Relaxed surfaces of MnFe3V4 (P-4m2)

Miller indices refer to the conventional cell with roughly a = 4.6 Å, c = 4.6 Å. A slab's termination, or an adsorbate's site, needn't be the most stable one. Unless it was free, the lattice is the bulk crystal's, which may come from another functional.

A (100) slab (9 Fe, 3 Mn and 12 V atoms, net moment 20.2 μB), relaxed in r2SCAN with the first 8 atoms held:
24
Lattice="4.6003 0 0 0 4.7452 0 0 0 27.2125" pbc="T T F"
Mn 0 0 11.88
Fe 0 2.373 11.88
Fe 2.3 3.537 11.88
V 2.3 1.18 13.029
Fe 0 1.208 14.18
V 1.148 3.565 14.18
V 3.452 3.565 14.18
V 2.3 1.18 15.332
Fe 2.3 3.467 7.255
Mn 0 4.672 7.345
Fe 0 2.34 7.541
V 2.3 1.162 8.234
Fe 0 1.181 9.602
V 1.16 3.562 9.636
V 3.441 3.562 9.636
V 2.3 1.169 10.733
Fe 2.3 3.542 16.449
Mn 0 0.004 16.486
Fe 0 2.366 16.484
V 2.3 1.182 17.686
V 1.154 3.56 18.675
V 3.446 3.56 18.675
Fe 0 1.195 18.866
V 2.3 1.187 19.929

A (101) slab (24 Fe, 8 Mn and 32 V atoms, net moment 47.2 μB), relaxed in r2SCAN with the first 20 atoms held:
64
Lattice="8.0525 0 0 2.7963 7.5514 0 0 0 27.7718" pbc="T T F"
Fe 4.991 3.474 12.246
Fe 8.991 3.456 12.215
Fe 6.363 7.231 12.215
Fe 10.415 7.249 12.246
V 5.63 1.116 13.053
Mn 2.964 2.063 13.056
V 3.002 4.892 13.053
Mn 8.389 5.839 13.056
V 8.351 1.607 13.886
V 7.035 3.498 13.886
V 5.723 5.383 13.886
V 4.407 7.274 13.886
V 4.318 0.203 14.702
Fe 4.363 3.037 14.707
V 1.69 3.979 14.702
Fe 9.787 6.812 14.707
Fe 2.362 1.644 15.548
Fe 6.363 1.626 15.518
Fe 3.735 5.402 15.518
Fe 7.787 5.42 15.548
V 5.744 4.834 7.641
V 3.899 7.484 7.641
V 4.285 0.18 8.121
V 1.76 4.027 8.11
Fe 4.037 2.795 8.153
Fe 9.447 6.591 8.153
Fe 6.229 1.533 8.771
Fe 3.609 5.314 8.811
Fe 2.18 1.562 8.963
Fe 7.646 5.278 8.963
V 8.277 2.958 9.736
V 5.665 6.746 9.736
Mn 0.109 0.1 9.784
Mn 5.556 3.843 9.784
V 4.241 1.548 10.623
V 2.921 3.435 10.616
V 9.66 5.322 10.616
V 8.348 7.215 10.623
Fe 1.559 1.089 11.406
V 6.961 2.042 11.381
Fe 6.987 4.86 11.406
V 4.33 5.816 11.38
Mn 0.34 0.239 16.348
Mn 5.767 4.011 16.348
V 5.806 6.844 16.337
V 8.421 3.059 16.369
V 4.421 1.667 17.166
V 3.097 3.554 17.17
V 9.833 5.445 17.17
V 8.523 7.343 17.166
V 4.47 5.914 17.942
Fe 1.805 1.231 17.968
V 7.088 2.131 17.99
Fe 7.206 5.041 17.968
Fe 5.137 3.651 18.806
Fe 10.632 7.325 18.806
Fe 9.125 3.549 18.922
Fe 6.462 7.3 18.934
V 5.698 1.163 19.625
Mn 3.294 2.244 19.679
V 2.963 4.865 19.659
Mn 8.672 6.086 19.679
V 0.77 1.409 20.097
V 7.013 4.009 20.097

A (110) slab (24 Fe, 8 Mn and 32 V atoms, net moment 52.7 μB), relaxed in r2SCAN with the first 20 atoms held:
64
Lattice="4.7452 0 0 0 13.0116 0 0 0 27.5716" pbc="T T F"
Mn 0 0 12.159
Fe 2.373 0 12.159
Mn 0 6.506 12.159
Fe 2.373 6.506 12.159
V 3.565 2.438 12.974
V 1.18 4.067 12.974
V 3.565 8.944 12.974
V 1.18 10.573 12.974
Fe 1.208 1.626 13.786
Fe 3.537 4.879 13.786
Fe 1.208 8.132 13.786
Fe 3.537 11.385 13.786
V 3.565 0.814 14.598
V 1.18 5.691 14.598
V 3.565 7.32 14.598
V 1.18 12.197 14.598
Mn 0 3.253 15.412
Fe 2.373 3.253 15.412
Mn 0 9.759 15.412
Fe 2.373 9.759 15.412
Fe 1.253 8.944 7.279
Fe 3.492 10.573 7.279
V 3.623 7.905 8.03
V 1.122 11.613 8.03
V 3.452 0.94 8.183
V 1.294 5.566 8.183
Mn 0 3.253 8.94
Fe 2.373 3.253 9.084
Mn 0 9.759 9.271
Fe 2.373 9.759 9.277
V 1.126 0.739 9.645
V 3.619 5.767 9.645
V 1.222 7.318 9.618
V 3.524 12.199 9.618
Fe 3.518 1.606 10.499
Fe 1.227 4.9 10.499
Fe 3.553 8.072 10.596
Fe 1.192 11.445 10.596
V 1.171 2.418 11.377
V 3.574 4.088 11.377
V 1.179 8.886 11.412
V 3.566 10.632 11.412
V 1.162 0.846 16.199
V 3.583 5.659 16.199
V 1.184 7.373 16.23
V 3.562 12.144 16.23
Fe 3.534 1.63 17.012
Fe 1.212 4.876 17.012
Fe 3.548 8.156 17.017
Fe 1.197 11.362 17.017
V 1.174 2.473 17.882
V 3.571 4.033 17.882
V 1.173 8.983 17.879
V 3.572 10.535 17.879
Fe 2.336 0.027 18.486
Fe 2.41 6.479 18.486
Mn 0.033 6.525 18.594
Mn 4.712 12.992 18.594
V 3.445 8.63 19.347
V 1.301 10.888 19.347
V 3.57 2.271 19.446
V 1.176 4.235 19.446
Fe 1.263 1.611 20.167
Fe 3.483 4.895 20.167

A (001) slab (18 Fe, 6 Mn and 24 V atoms, net moment 41.4 μB), relaxed in r2SCAN:
48
Lattice="6.5058 0 0 0 6.5058 0 0 0 28.7956" pbc="T T F"
Mn 0 0 7.155
Fe 4.872 1.634 8.521
Fe 1.634 4.872 8.521
V 2.434 0.771 8.619
V 0.771 2.434 8.619
V 5.735 4.072 8.619
V 4.072 5.735 8.619
Fe 3.253 3.253 9.5
Fe 0 0 9.62
V 4.06 0.825 10.893
Fe 1.625 1.625 10.853
V 5.681 2.446 10.893
V 0.825 4.06 10.893
Fe 4.881 4.881 10.853
V 2.446 5.681 10.893
Mn 0 0 12.025
Mn 3.253 3.253 12.013
V 2.44 0.813 13.214
V 0.813 2.44 13.214
V 5.693 4.066 13.214
V 4.066 5.693 13.214
Fe 4.881 1.625 13.25
Fe 1.625 4.881 13.25
Fe 0 0 14.391
Fe 3.253 3.253 14.405
Fe 1.628 1.628 15.545
Fe 4.878 4.878 15.545
V 4.066 0.813 15.581
V 5.693 2.44 15.581
V 0.813 4.066 15.581
V 2.44 5.693 15.581
Mn 0 0 16.782
Mn 3.253 3.253 16.77
V 2.428 0.807 17.902
Fe 4.878 1.628 17.943
V 0.807 2.428 17.902
V 5.699 4.078 17.902
Fe 1.628 4.878 17.943
V 4.078 5.699 17.902
Fe 3.253 3.253 19.175
Fe 0 0 19.296
V 4.023 0.819 20.177
V 5.687 2.482 20.177
V 0.819 4.023 20.177
V 2.482 5.687 20.177
Fe 1.619 1.619 20.275
Fe 4.887 4.887 20.275
Mn 3.253 3.253 21.641

A (102) slab (15 Fe, 5 Mn and 20 V atoms, net moment 32.7 μB), relaxed in r2SCAN with the first 16 atoms held:
40
Lattice="4.6003 0 0 0 10.3522 0 0 0 24.5628" pbc="T T F"
V 2.3 3.737 10.445
Fe 2.3 7.885 10.957
V 2.3 1.695 11.497
Fe 0 3.263 12.031
V 1.148 5.853 12.036
V 3.452 5.853 12.036
Mn 0 8.439 12.031
Fe 0 0.685 12.05
V 2.3 10 12.553
Fe 2.3 3.796 13.065
V 2.3 7.959 13.606
V 1.148 1.765 14.145
V 3.452 1.765 14.145
Mn 0 4.35 14.139
Fe 0 9.526 14.139
Fe 0 6.948 14.159
V 2.3 10.256 7.359
Mn 0 6.153 7.607
Fe 0 1.018 7.837
Fe 0 8.956 7.823
V 1.143 3.582 7.963
V 3.457 3.582 7.963
V 2.3 7.962 8.435
Fe 2.3 1.612 8.857
V 2.3 5.76 9.38
Fe 0 7.346 9.848
Fe 0 4.793 9.914
Mn 0 2.147 9.954
V 1.146 9.944 9.975
V 3.454 9.944 9.975
V 2.3 5.892 14.614
Fe 2.3 10.05 15.21
V 2.3 3.823 15.686
V 1.164 7.986 16.133
V 3.436 7.986 16.133
Mn 0 0.28 16.319
Fe 0 2.887 16.32
Fe 0 5.568 16.282
V 2.3 1.477 16.73
Fe 2.3 5.775 17.213

A (211) slab (18 Fe, 6 Mn and 24 V atoms, net moment 34 μB), relaxed in r2SCAN with the first 16 atoms held:
48
Lattice="6.6091 0 0 -0.2049 8.0499 0 0 0 24.9446" pbc="T T F"
V 1.76 1.23 11.057
Mn 0 5.258 11.055
Fe 4.275 0.543 11.536
V 5.855 2.572 11.526
Fe 4.14 4.593 11.518
V 2.448 6.595 11.523
Fe 1.703 3.903 11.999
V -0.048 7.923 12.002
Mn 3.407 2.547 12.943
V 4.962 6.57 12.944
Fe 0.938 1.882 13.406
V 5.855 3.885 13.411
Fe 0.868 5.882 13.423
V 2.448 7.912 13.414
Fe 5.11 1.192 13.886
V 3.359 5.213 13.89
Mn 6.263 2.849 7.297
V 2.087 7.166 7.394
Fe 3.897 1.845 7.73
V 2.46 3.858 7.747
V 5.482 7.982 7.659
Fe 4.215 5.878 7.779
Fe 1.551 1.365 8.326
V 0.111 5.418 8.314
V 4.963 3.946 9.263
Mn 3.18 7.987 9.269
V 5.827 1.241 9.631
Fe 0.846 3.269 9.619
V 2.482 5.27 9.634
Fe 0.729 7.303 9.586
V 3.366 2.582 10.138
Fe 4.902 6.613 10.113
V 1.75 3.849 14.817
Mn 0.004 7.884 14.837
V 2.624 1.203 15.303
Fe 4.273 3.152 15.301
V 5.891 5.224 15.267
Fe 4.127 7.225 15.339
V 0.134 2.473 15.67
Fe 1.748 6.495 15.676
V 4.981 1.008 16.658
Mn 3.554 5.094 16.712
Fe 0.885 0.617 17.224
V 2.634 2.616 17.225
Fe 1.053 4.595 17.196
V 5.985 6.547 17.236
Fe 5.486 3.536 17.451
V 2.713 7.426 17.574

A (210) slab (30 Fe, 10 Mn and 40 V atoms, net moment 59.2 μB), relaxed in r2SCAN:
80
Lattice="4.7452 0 0 0 20.5732 0 0 0 24.8466" pbc="T T F"
Fe 3.502 18.572 7.345
V 3.54 2.173 7.957
V 3.582 12.495 7.975
Fe 1.183 0.906 8.218
V 1.27 8.601 8.233
Fe 1.223 11.283 8.179
V 1.179 18.902 8.229
V 1.147 3.455 8.309
Mn 4.709 6.102 8.332
V 1.19 13.808 8.342
Mn 4.741 16.452 8.398
Fe 2.334 6.113 8.533
Fe 2.391 16.525 8.555
V 3.542 0.042 8.912
V 3.586 10.338 8.878
Fe 3.499 4.077 9.26
Fe 3.526 14.419 9.288
V 3.587 8.325 9.78
V 3.562 18.609 9.884
Fe 1.195 7.231 10.301
V 1.203 9.826 10.322
Fe 2.35 2.029 10.395
Mn 4.73 2.041 10.383
V 1.148 4.602 10.402
Mn 0.024 12.366 10.365
Fe 2.394 12.352 10.377
V 1.189 14.938 10.425
Fe 1.205 17.525 10.428
V 1.166 20.062 10.434
V 3.566 6.223 10.868
V 3.591 16.503 10.948
Fe 3.559 10.303 11.368
Fe 3.528 0.006 11.451
V 3.552 4.1 11.879
V 3.587 14.39 11.911
Fe 1.196 3.086 12.423
V 1.169 5.643 12.369
Mn 0.02 8.231 12.365
Fe 2.392 8.234 12.37
V 1.199 10.817 12.407
Fe 1.231 13.373 12.423
V 1.199 15.928 12.439
V 1.169 0.529 12.478
Mn 0.02 18.514 12.481
Fe 2.392 18.512 12.476
V 3.587 12.355 12.936
V 3.552 2.072 12.967
Fe 3.528 6.166 13.396
Fe 3.559 16.443 13.479
V 3.591 10.242 13.899
V 3.566 20.522 13.979
V 1.148 1.57 14.445
V 1.166 6.683 14.412
Fe 1.205 9.22 14.418
V 1.189 11.807 14.422
Fe 2.35 4.143 14.451
Mn 4.73 4.131 14.464
Mn 0.024 14.38 14.481
Fe 2.394 14.394 14.469
V 1.203 16.919 14.524
Fe 1.195 19.515 14.546
V 3.562 8.136 14.962
V 3.587 18.42 15.066
Fe 3.499 2.095 15.587
Fe 3.526 12.326 15.558
V 3.542 6.13 15.934
V 3.586 16.407 15.969
Fe 2.334 0.059 16.314
Fe 2.391 10.22 16.292
Mn 4.741 10.293 16.448
Mn 4.709 0.07 16.514
V 1.147 2.717 16.537
V 1.19 12.937 16.505
Fe 1.183 5.266 16.628
V 1.179 7.843 16.618
V 1.27 18.144 16.614
Fe 1.223 15.462 16.668
V 3.54 3.999 16.889
V 3.582 14.251 16.871
Fe 3.502 8.173 17.502

A (111) slab (12 Fe, 4 Mn and 16 V atoms, net moment 23.2 μB), relaxed in r2SCAN with the first 12 atoms held:
32
Lattice="6.5058 0 0 3.2529 5.7531 0 0 0 24.6382" pbc="T T F"
Fe 4.879 0.158 10.626
V 5.691 2.588 11.306
Fe 3.253 4.032 11.309
V 5.691 5.476 11.311
Fe 1.626 2.152 11.992
V 4.067 1.669 12.646
Mn 6.506 0.235 12.65
V 7.32 4.555 12.655
Fe 4.879 4.072 13.309
V 2.438 0.748 13.99
Fe 6.506 2.192 13.992
V 2.438 3.636 13.994
Mn 6.522 3.671 7.202
V 3.75 2.58 7.334
V 4.389 5.53 7.399
Fe 1.632 1.979 8.064
Fe 3.247 0.032 8.638
V 5.611 1.554 8.668
V 8.956 4.48 8.666
Fe 4.879 3.972 9.27
V 0.793 0.652 10.02
Mn 3.259 2.052 9.994
V 7.353 3.525 9.953
Fe 4.886 0.319 14.729
Mn 6.487 4.197 15.342
V 4.032 5.544 15.275
V 4.131 2.707 15.364
Fe 1.612 2.199 15.937
Fe 3.225 0.594 16.644
V 8.542 4.47 16.661
V 6.026 1.77 16.764
Fe 4.748 4.311 17.165

A (201) slab (15 Fe, 5 Mn and 20 V atoms, net moment 28.7 μB), relaxed in r2SCAN with the first 16 atoms held:
40
Lattice="4.6003 0 0 0 10.5466 0 0 0 24.3819" pbc="T T F"
Fe 2.3 1.176 10.365
V 2.3 3.826 10.374
V 1.148 6.475 10.378
V 3.452 6.475 10.378
V 2.3 9.101 10.371
Mn 0 2.263 10.893
Fe 0 8.624 11.42
Fe 0 4.398 11.927
V 1.148 0.198 12.448
V 3.452 0.198 12.448
V 2.3 2.825 12.441
Fe 2.3 5.446 12.435
V 2.3 8.096 12.444
Mn 0 6.533 12.962
Fe 0 2.347 13.489
Fe 0 8.668 13.997
Fe 0 0.062 7.318
Fe 0 6.189 7.92
V 2.3 4.909 8.19
Fe 2.3 7.493 8.17
V 2.3 10.151 8.185
V 1.114 2.185 8.435
V 3.486 2.185 8.435
Mn 0 8.479 8.829
Fe 0 4.317 9.296
Fe 0 0.099 9.883
V 2.3 1.822 14.493
V 1.152 4.48 14.482
V 3.448 4.48 14.482
V 2.3 7.056 14.483
Fe 2.3 9.703 14.494
Mn 0 0.277 15.141
Fe 0 6.619 15.57
Fe 0 2.512 15.939
V 1.126 8.68 16.423
V 3.474 8.68 16.423
Fe 2.3 3.368 16.599
V 2.3 0.736 16.658
V 2.3 5.956 16.688
Mn 0 4.647 17.076

A (221) slab (21 Fe, 7 Mn and 28 V atoms, net moment 40.3 μB), relaxed in r2SCAN with the first 20 atoms held:
56
Lattice="6.5058 0 0 3.2529 10.0324 0 0 0 24.9526" pbc="T T F"
V 7.32 4.815 10.739
Fe 8.132 7.307 10.735
V 8.944 9.83 10.741
Mn 3.253 3.434 11.126
V 0.814 2.054 11.514
V 5.691 7.071 11.512
Fe 4.879 9.593 11.518
Fe 3.253 5.679 11.896
Fe 4.879 1.764 12.273
V 5.691 4.287 12.28
V 7.32 9.304 12.277
Mn 3.253 7.923 12.665
V 2.438 1.527 13.051
Fe 1.626 4.05 13.057
V 7.32 6.542 13.053
Fe 6.506 0.135 13.434
V 4.067 3.76 13.816
Fe 4.879 6.253 13.812
V 5.691 8.775 13.818
Mn 6.506 2.379 14.204
Fe 6.65 1.793 7.515
V 2.784 0.614 7.679
V 4.343 6.006 7.757
Fe 4.701 8.434 7.781
Mn 6.558 4.33 8.049
V 3.952 3.186 8.39
V 8.591 8.201 8.351
Fe 4.918 0.61 8.508
Fe 6.456 6.656 8.919
Fe 1.714 2.793 9.134
V 2.429 5.395 9.23
V 0.879 0.322 9.283
Mn 6.479 8.955 9.613
V 5.686 2.58 10.006
Fe 4.857 5.097 9.954
V 4.003 7.63 9.993
Fe 3.247 1.183 10.398
V 4.117 0.999 14.632
V 2.467 6 14.589
Fe 8.136 8.535 14.617
Fe 6.535 4.634 14.934
V 2.379 3.208 15.305
Fe 1.621 0.711 15.373
V 4.008 8.202 15.353
Mn 6.514 6.894 15.723
V 4.138 5.504 16.043
V 5.693 0.412 16.106
Fe 4.924 3.096 16.102
Fe 6.451 9.224 16.439
V 7.047 2.598 16.918
Fe 1.794 5.06 16.892
V 8.594 7.612 16.984
Mn 3.258 1.641 17.283
V 6.076 5.191 17.528
Fe 4.714 7.467 17.528
V 4.317 9.888 17.572

A (212) slab (21 Fe, 7 Mn and 28 V atoms, net moment 42.4 μB), relaxed in r2SCAN with the first 20 atoms held:
56
Lattice="6.6091 0 0 -3.2021 9.7755 0 0 0 25.0629" pbc="T T F"
Fe 1.908 2.79 10.774
Fe 2.744 5.229 10.759
Mn 3.612 7.678 10.774
V 1.163 9.039 11.167
V 0.253 0.623 11.546
V -1.35 5.512 11.548
Fe -0.529 3.074 11.566
V 1.163 6.877 11.943
Fe 2.744 0.899 12.314
Mn 3.612 3.348 12.328
Fe -1.294 8.236 12.328
V 1.163 4.709 12.721
V 5.259 1.182 13.103
V 3.66 6.069 13.1
Fe 2.878 8.52 13.12
V 1.163 2.548 13.497
Fe 5.315 3.906 13.883
Fe -0.458 6.345 13.868
Mn 0.41 8.794 13.883
V 1.163 0.38 14.276
V 0.873 1.082 7.416
Mn -0.03 6.394 7.613
Fe 4.873 1.61 7.747
Fe -0.737 3.905 7.652
V -2.269 8.091 8.212
V 1.91 4.225 8.278
V 0.459 9.175 8.446
Fe 2.684 1.979 8.578
V 4.326 5.757 8.932
Fe 2.767 9.553 9.146
Fe 1.856 7.04 9.202
Mn 0.136 2.224 9.29
V 4.388 3.61 9.65
V 1.886 0.079 10.005
V 0.28 4.926 9.975
Fe -0.518 7.391 9.974
V 4.369 1.433 10.439
V 3.614 1.728 14.627
V 2.071 6.646 14.629
Fe 2.871 4.183 14.687
V -2.055 7.962 15.043
Fe -0.459 2.034 15.416
Mn 0.455 4.487 15.445
Fe 2.166 9.401 15.419
V 4.563 5.783 15.831
V 0.423 7.176 16.135
V 2.073 2.316 16.175
Fe -0.332 9.554 16.236
V 4.56 3.584 16.473
Fe 2.295 5.088 17.027
Fe 2.78 7.589 16.995
Mn 0.543 0.26 17.081
V 4.559 1.066 17.196
V 0.201 3.04 17.662
Fe -0.314 5.426 17.691
V -1.535 7.874 17.757

A (112) slab (18 Fe, 6 Mn and 24 V atoms, net moment 35.7 μB), relaxed in r2SCAN with the first 22 atoms held:
48
Lattice="6.5058 0 0 0 8.0525 0 0 0 25.6055" pbc="T T F"
V 5.691 0.206 10.648
V 4.067 4.239 10.658
Fe 3.253 1.566 11.132
Fe 1.626 3.566 11.114
Mn 0 5.593 11.132
Fe 1.626 7.619 11.149
V 5.691 2.927 11.615
V 4.067 6.946 11.605
V 0.814 1.611 12.575
V 2.438 5.63 12.565
Fe 4.879 0.938 13.031
Mn 3.253 2.964 13.048
Fe 0 6.991 13.048
Fe 4.879 4.991 13.066
V 2.438 0.299 13.532
V 0.814 4.318 13.522
V 5.691 3.002 14.482
V 4.067 7.035 14.492
Fe 1.626 6.363 14.948
Mn 0 0.336 14.965
Fe 1.626 2.362 14.983
Fe 3.253 4.363 14.965
Mn 0.088 2.619 7.252
Fe 1.668 0.63 7.374
Fe 3.196 6.64 7.352
Fe 1.607 4.834 7.466
V 5.239 0.36 7.833
V 4.531 4.498 7.868
V 2.537 2.789 8.668
V 0.749 6.881 8.76
Mn 3.206 0.123 9.244
Fe 4.852 2.218 9.199
Fe 0.066 4.12 9.232
Fe 4.928 6.254 9.193
V 0.777 1.49 9.718
V 2.476 5.515 9.741
V 4.057 1.641 15.4
V 5.7 5.667 15.413
V 2.462 0.4 16.366
V 0.785 4.422 16.352
Fe 0.072 1.831 16.931
Fe 4.837 3.654 16.856
Fe 4.897 7.7 16.906
Mn 3.124 5.795 17.034
V 2.493 3.028 17.247
V 0.666 7.186 17.197
V 4.558 1.526 18.168
V 5.35 5.416 18.166
